Relaxed structures from a DFT study of the etch step (*NH)(*O)2SiF + H2O(g) → (*O)2SiF(OH) + *NH2 (H2O breaking the Si-N back bond; NH in place of one of the site's O neighbours) on α-cristobalite SiO2(101) with 4.9 single silanols per nm²

They can include metastable forms and reference structures, such as a clean host or a free molecule. Learned potentials proposed many of the starting structures, and made any amorphous part.

A slab (FH18NO63Si32), relaxed in r2SCAN+rVV10 with the first 40 atoms held:
115
Lattice="12.8567 0 0 -2.0524 12.6918 0 0 0 22.5" pbc="T T F"
H 7.08 2.814 6
H 3.353 5.987 6
H -0.375 9.16 6
H 8.755 12.333 6
H 1.73 0.184 6.474
H 10.859 3.357 6.474
H 7.132 6.53 6.474
H 3.405 9.703 6.474
O 5.86 1.102 7.332
O 2.133 4.275 7.332
O 11.262 7.448 7.332
O 7.535 10.621 7.332
Si 6.589 2.542 7.355
Si 2.862 5.715 7.355
Si -0.866 8.888 7.355
Si 8.264 12.061 7.355
Si 2.254 0.294 7.843
O 9.266 0.518 7.774
Si 11.383 3.467 7.843
O 5.539 3.691 7.774
Si 7.656 6.64 7.843
O 1.812 6.864 7.774
Si 3.929 9.813 7.843
O 10.942 10.037 7.774
O 0 2.816 7.898
O 9.129 5.989 7.898
O 5.402 9.162 7.898
O 1.675 12.335 7.898
Si 5.232 0.017 8.345
O 2.383 1.84 8.29
Si 1.505 3.19 8.345
O 11.512 5.013 8.29
Si 10.634 6.363 8.345
O 7.785 8.186 8.29
Si 6.907 9.536 8.345
O 4.058 11.358 8.29
O 7.806 2.577 8.414
O 4.078 5.75 8.414
O 0.351 8.923 8.414
O 9.48 12.096 8.414
O 10.412 2.659 8.847
Si 10.772 11.242 8.85
Si 9.104 1.715 8.853
Si 5.375 4.891 8.854
O 6.68 5.841 8.86
Si 1.649 8.061 8.858
O 2.953 9.017 8.867
O -0.771 12.183 8.864
O 1.607 3.909 9.78
O 10.709 7.04 9.805
O 6.866 10.164 9.835
O 5.268 0.572 9.868
O 5.189 4.292 10.348
O 8.96 1.167 10.38
O 1.452 7.471 10.353
O 10.472 10.742 10.353
O 0.302 2.185 11.18
Si 1.009 3.635 11.239
O 5.647 8.293 11.23
O 1.67 11.581 11.223
Si 4.583 0.259 11.296
O 8.954 5.748 11.252
Si 10.022 6.955 11.251
Si 6.232 9.803 11.274
O 3.602 1.497 11.637
O 9.828 3.339 11.628
O -0.078 4.764 11.6
O 9.219 8.301 11.568
O 5.039 10.817 11.674
Si 9.612 1.732 11.758
Si 5.735 4.422 11.868
Si 1.926 7.66 11.893
Si 11.005 10.953 11.862
O 7.257 3.881 11.994
O -0.458 10.159 11.968
O 11.005 1.007 12.115
O 3.421 7.1 12.095
Si 8.767 4.442 12.176
O -1.571 12.502 12.223
Si 12.582 1.225 12.346
O 2.212 3.663 12.323
O 1.913 9.211 12.31
Si 1.053 10.568 12.338
O 5.747 5.946 12.364
O 11.166 6.737 12.376
Si 4.984 7.366 12.395
O 7.38 9.975 12.393
O 5.693 0.127 12.487
Si 3.424 2.669 12.734
Si -0.374 5.871 12.738
O 4.797 3.514 12.832
Si 8.77 9.272 12.78
H 7.611 1.751 12.942
O 0.91 6.84 12.856
O 9.935 10.38 12.93
Si 4.531 11.552 13.023
N 8.569 1.452 13.092
O 9.036 4.748 13.748
O -0.024 1.929 13.795
O 5.145 8.07 13.839
F 3.565 10.589 13.834
O 1.026 11.309 13.793
H 6.208 12.672 13.78
H 8.897 1.914 13.935
H 9.962 4.866 14.01
H 0.891 1.902 14.12
O 2.955 2.001 14.15
O -0.775 5.127 14.133
O 5.649 11.91 14.094
H 6.033 8.188 14.196
O 8.454 8.466 14.153
H 3.198 1.077 14.284
H -0.389 4.256 14.292
H 1.767 11.066 14.357
H 9.094 7.844 14.503
